Relaxed structures: I4/mmm La2O2Te(103) on Pnnm CaBr2(100)

4 cells of La2O2Te(103) on 5 of CaBr2(100), with [010] along [01-1]; the film is strained by +3.0% and −1.9% in the plane and −0.5% along its normal. The learned potential PET-MAD placed the film on the substrate, for up to three pairs of terminations. DFT then relaxed up to 6 Å on each side of the interface, with the rest of the substrate held and the rest of the film rigid, and the same atoms of each slab alone.

The interface (60 Br, 30 Ca, 56 La, 56 O and 28 Te atoms), relaxed in r2SCAN+rVV10:
230
Lattice="4.3331 6.8963 0 -17.3323 6.8963 0 0 0 53.76" pbc="T T F"
Br -4.333 2.898 6.614
Br 0 2.898 6.614
Br -13 9.795 6.614
Br -8.667 9.795 6.614
Br -4.333 9.795 6.614
Ca -6.499 3.378 8.327
Ca -2.166 3.378 8.327
Ca -15.165 10.275 8.327
Ca -10.832 10.275 8.327
Ca -6.499 10.275 8.327
Br -2.168 0.948 9.888
Br -15.167 7.845 9.888
Br -10.834 7.845 9.888
Br -6.501 7.845 9.888
Br -2.168 7.845 9.888
Br -8.666 4.471 9.969
Br -4.333 4.471 9.969
Br 0 4.471 9.969
Br -12.999 11.367 9.969
Br -8.666 11.367 9.969
Ca -13.001 6.867 11.559
Ca -8.668 6.867 11.559
Ca -4.335 6.867 11.559
Ca -0.002 6.867 11.559
Ca -13.001 13.764 11.559
Br -10.833 5.697 13.052
Br -6.5 5.697 13.052
Br -2.166 5.697 13.052
Br 2.166 5.697 13.052
Br -10.833 12.593 13.052
Br -4.333 2.249 13.379
Br 0 2.249 13.379
Br -12.999 9.145 13.379
Br -8.666 9.145 13.379
Br -4.333 9.145 13.379
Ca -6.5 3.448 14.865
Ca -2.167 3.448 14.865
Ca 2.167 3.448 14.865
Ca -10.833 10.344 14.865
Ca -6.5 10.344 14.865
Br -8.666 4.648 16.35
Br -4.333 4.648 16.35
Br 0 4.648 16.35
Br -12.999 11.544 16.35
Br -8.666 11.544 16.35
Br -2.167 1.2 16.677
Br -15.166 8.096 16.677
Br -10.833 8.096 16.677
Br -6.5 8.096 16.677
Br -2.166 8.096 16.677
Ca 0 0 18.162
Ca -12.999 6.896 18.162
Ca -8.666 6.896 18.162
Ca -4.333 6.896 18.162
Ca 0 6.896 18.162
Br -10.833 5.697 19.648
Br -6.5 5.697 19.648
Br -2.166 5.697 19.648
Br 2.166 5.697 19.648
Br -10.833 12.593 19.648
Br -4.333 2.249 19.975
Br 0 2.249 19.975
Br -12.999 9.145 19.975
Br -8.666 9.145 19.975
Br -4.333 9.145 19.975
Ca -6.483 3.475 21.409
Ca -2.142 3.457 21.416
Ca -10.917 10.425 21.507
Ca -6.505 10.122 21.565
Ca -15.117 10.29 21.591
Br -2.033 7.741 22.511
Br -4.337 4.842 22.679
Br 0.019 4.78 22.772
Br -8.579 11.644 22.775
Br -13.123 12.015 22.805
Br -6.88 7.898 23.445
Br -8.495 3.726 23.523
Br -1.934 1.796 23.832
Br -11.345 8.892 23.762
Br -15.242 8.345 23.904
Ca -4.259 7.464 24.214
Ca 0.07 7.205 24.292
Ca -12.865 6.772 24.672
Ca 4.232 6.763 25.288
Br -10.199 6.224 25.661
Br 1.636 5.639 25.905
Br -2.013 8.293 26.012
Br -10.687 12.151 25.984
Br -4.722 5.206 26.076
Ca -7.732 5.145 26.222
O -3.447 2.049 28.045
O -12.315 5.676 28.021
O -1.332 5.488 28.059
O -10.097 9.118 28.054
Te -4.552 10.154 28.455
La -3.24 6.738 28.626
Te 4.029 6.792 28.604
La -5.351 3.241 28.662
Te -6.964 6.842 28.706
La 0.497 6.751 28.713
La -14.214 6.868 28.712
La -10.471 6.941 28.729
La -11.999 10.348 28.651
La -8.302 10.385 28.678
Te 1.869 3.228 28.766
La -1.664 3.345 28.769
O -12.358 8.145 29.429
O -3.602 4.565 29.469
O -1.422 7.986 29.469
O -10.168 11.554 29.491
O -5.903 3.64 30.93
O -3.76 7.102 30.91
O -12.414 10.598 30.944
O -14.57 7.116 30.997
La -7.854 4.92 31.524
La -5.7 8.375 31.539
Te -2.716 1.452 31.639
La 0.813 1.494 31.565
Te -11.358 4.908 31.584
La 2.966 4.938 31.554
Te -0.562 4.912 31.659
Te -9.251 8.407 31.667
La -4.102 4.917 31.779
La -1.939 8.349 31.774
La -12.766 8.412 31.783
La -10.597 11.825 31.818
O -6.038 6.184 32.394
O -14.685 9.643 32.436
O -3.873 9.623 32.387
O -12.534 13.083 32.417
O 0.343 1.811 33.883
O -8.323 5.26 33.883
O 2.51 5.26 33.883
O -6.157 8.708 33.883
La -1.574 3.079 34.539
La -10.24 6.527 34.539
La 0.593 6.527 34.539
La -8.073 9.976 34.539
Te -5.121 3.07 34.63
Te -13.787 6.518 34.63
Te -2.955 6.518 34.63
Te -11.621 9.966 34.63
La -6.509 6.519 34.719
La -15.175 9.967 34.719
La -4.343 9.967 34.719
La -13.009 13.415 34.719
O -1.922 0.894 35.382
O -10.589 4.342 35.382
O 0.244 4.342 35.382
O -8.422 7.79 35.382
O -2.039 3.436 36.859
O -10.706 6.884 36.859
O 0.127 6.885 36.859
O -8.539 10.333 36.859
La -3.956 4.704 37.516
La -12.622 8.152 37.516
La -1.79 8.152 37.516
La -10.456 11.601 37.516
Te -7.503 4.694 37.606
Te -16.17 8.143 37.606
Te -5.337 8.143 37.606
Te -14.003 11.591 37.606
La -2.392 1.247 37.696
La -11.058 4.695 37.696
La -0.225 4.695 37.696
La -8.891 8.143 37.696
O -4.305 2.519 38.359
O -12.971 5.967 38.359
O -2.138 5.967 38.359
O -10.804 9.415 38.359
O -4.422 5.061 39.836
O -13.088 8.509 39.836
O -2.255 8.509 39.836
O -10.921 11.957 39.836
La -6.338 6.329 40.493
La -15.004 9.777 40.493
La -4.172 9.777 40.493
La -12.838 13.225 40.493
Te -1.22 2.871 40.583
Te -9.886 6.319 40.583
Te 0.947 6.319 40.583
Te -7.719 9.768 40.583
La -4.774 2.872 40.673
La -13.44 6.32 40.673
La -2.607 6.32 40.673
La -11.274 9.768 40.673
O -6.687 4.144 41.336
O -15.353 7.592 41.336
O -4.52 7.592 41.336
O -13.187 11.04 41.336
O 1.869 3.209 42.794
O -6.797 6.657 42.794
O 4.035 6.657 42.794
O -4.631 10.105 42.794
La -2.202 1.006 43.395
La -10.868 4.455 43.395
La -0.036 4.455 43.395
La -8.702 7.903 43.395
Te -3.587 4.458 43.574
Te -12.254 7.906 43.574
Te -1.421 7.906 43.574
Te -10.087 11.354 43.574
La -7.112 4.447 43.67
La -15.778 7.895 43.67
La -4.946 7.895 43.67
La -13.612 11.343 43.67
O -0.41 2.277 44.255
O -9.076 5.725 44.255
O 1.757 5.725 44.255
O -6.91 9.173 44.255
O -2.635 1.293 45.755
O -11.302 4.741 45.755
O -0.469 4.741 45.755
O -9.135 8.19 45.755
La -4.538 2.508 46.448
La -13.204 5.956 46.448
La -2.372 5.956 46.448
La -11.038 9.404 46.448
La -0.788 2.533 46.505
La -9.454 5.982 46.505
La 1.378 5.981 46.505
Te -5.973 6.135 46.5
La -7.288 9.43 46.505
Te -14.64 9.583 46.5
Te -3.807 9.583 46.5
Te -12.473 13.031 46.5
O -2.732 3.774 47.161
O -11.398 7.222 47.161
O -0.565 7.222 47.161
O -9.231 10.67 47.161

The strained slab of I4/mmm La2O2Te(103) alone (56 La, 56 O and 28 Te atoms), relaxed in r2SCAN+rVV10:
140
Lattice="4.3331 6.8963 0 -17.3323 6.8963 0 0 0 33.6" pbc="T T F"
O -3.521 2.131 7.211
O -12.187 5.581 7.211
O -1.354 5.58 7.211
O -10.02 9.029 7.211
Te 1.895 3.192 7.887
La -5.459 3.365 7.892
La -1.699 3.397 7.932
Te -6.771 6.639 7.887
Te 4.061 6.64 7.886
La -14.125 6.814 7.891
La -10.365 6.847 7.932
La -3.293 6.813 7.892
La 0.467 6.845 7.932
Te -4.605 10.087 7.886
La -11.959 10.262 7.892
La -8.199 10.295 7.932
O -3.607 4.602 8.635
O -12.273 8.051 8.635
O -1.44 8.05 8.636
O -10.106 11.499 8.635
O -5.844 3.623 10.149
O -14.51 7.072 10.148
O -3.678 7.071 10.148
O -12.344 10.52 10.148
La 0.857 1.451 10.73
La -7.809 4.899 10.73
La 3.023 4.899 10.73
La -5.643 8.347 10.73
Te -2.676 1.455 10.819
Te -11.342 4.903 10.819
Te -0.509 4.903 10.819
Te -9.175 8.351 10.819
La -4.048 4.895 11
La -12.714 8.343 11
La -1.881 8.343 11
La -10.547 11.791 11
O -5.965 6.142 11.612
O -14.631 9.59 11.612
O -3.798 9.59 11.612
O -12.464 13.038 11.612
O 0.411 1.772 13.077
O -8.255 5.22 13.077
O 2.578 5.22 13.077
O -6.088 8.668 13.077
La -1.505 3.04 13.733
La -10.171 6.488 13.733
La 0.661 6.488 13.733
La -8.005 9.936 13.733
Te -5.053 3.03 13.824
Te -13.719 6.478 13.824
Te -2.886 6.478 13.824
Te -11.552 9.926 13.824
La -6.441 6.479 13.913
La -15.107 9.927 13.913
La -4.274 9.927 13.913
La -12.94 13.375 13.913
O -1.854 0.854 14.577
O -10.52 4.302 14.577
O 0.313 4.302 14.577
O -8.354 7.75 14.577
O -1.971 3.397 16.053
O -10.637 6.845 16.053
O 0.196 6.845 16.053
O -8.47 10.293 16.053
La -3.888 4.665 16.71
La -12.554 8.113 16.71
La -1.721 8.113 16.71
La -10.387 11.561 16.71
Te -7.435 4.655 16.801
Te -16.101 8.103 16.801
Te -5.269 8.103 16.801
Te -13.935 11.551 16.801
La -2.323 1.208 16.89
La -10.989 4.656 16.89
La -0.157 4.656 16.89
La -8.823 8.104 16.89
O -4.236 2.479 17.553
O -12.902 5.927 17.553
O -2.07 5.927 17.553
O -10.736 9.375 17.553
O -4.353 5.021 19.03
O -13.019 8.47 19.03
O -2.187 8.47 19.03
O -10.853 11.918 19.03
La -6.27 6.289 19.687
La -14.936 9.738 19.687
La -4.103 9.738 19.687
La -12.769 13.186 19.687
Te -1.151 2.832 19.778
Te -9.817 6.28 19.778
Te 1.015 6.28 19.778
Te -7.651 9.728 19.778
La -4.705 2.832 19.867
La -13.372 6.281 19.867
La -2.539 6.281 19.867
La -11.205 9.729 19.867
O -6.619 4.104 20.53
O -15.285 7.552 20.53
O -4.452 7.552 20.53
O -13.118 11 20.53
O 1.937 3.169 21.988
O -6.729 6.617 21.988
O 4.104 6.618 21.988
O -4.562 10.066 21.988
La -2.134 0.967 22.589
La -10.8 4.415 22.589
La 0.033 4.415 22.589
La -8.633 7.863 22.589
Te -3.519 4.418 22.768
Te -12.185 7.867 22.768
Te -1.352 7.867 22.768
Te -10.018 11.315 22.768
La -7.044 4.407 22.864
La -15.71 7.855 22.864
La -4.877 7.855 22.864
La -13.543 11.303 22.864
O -0.341 2.237 23.449
O -9.008 5.685 23.449
O 1.825 5.685 23.449
O -6.841 9.133 23.449
O -2.567 1.254 24.95
O -11.233 4.702 24.95
O -0.401 4.702 24.95
O -9.067 8.15 24.95
La -4.47 2.468 25.642
La -13.136 5.916 25.642
La -2.303 5.916 25.642
La -10.969 9.365 25.642
La -0.72 2.494 25.7
La -9.386 5.942 25.7
La 1.447 5.942 25.7
Te -5.905 6.095 25.694
La -7.219 9.39 25.7
Te -14.571 9.543 25.694
Te -3.739 9.543 25.694
Te -12.405 12.992 25.694
O -2.663 3.734 26.356
O -11.329 7.182 26.356
O -0.497 7.182 26.356
O -9.163 10.63 26.356
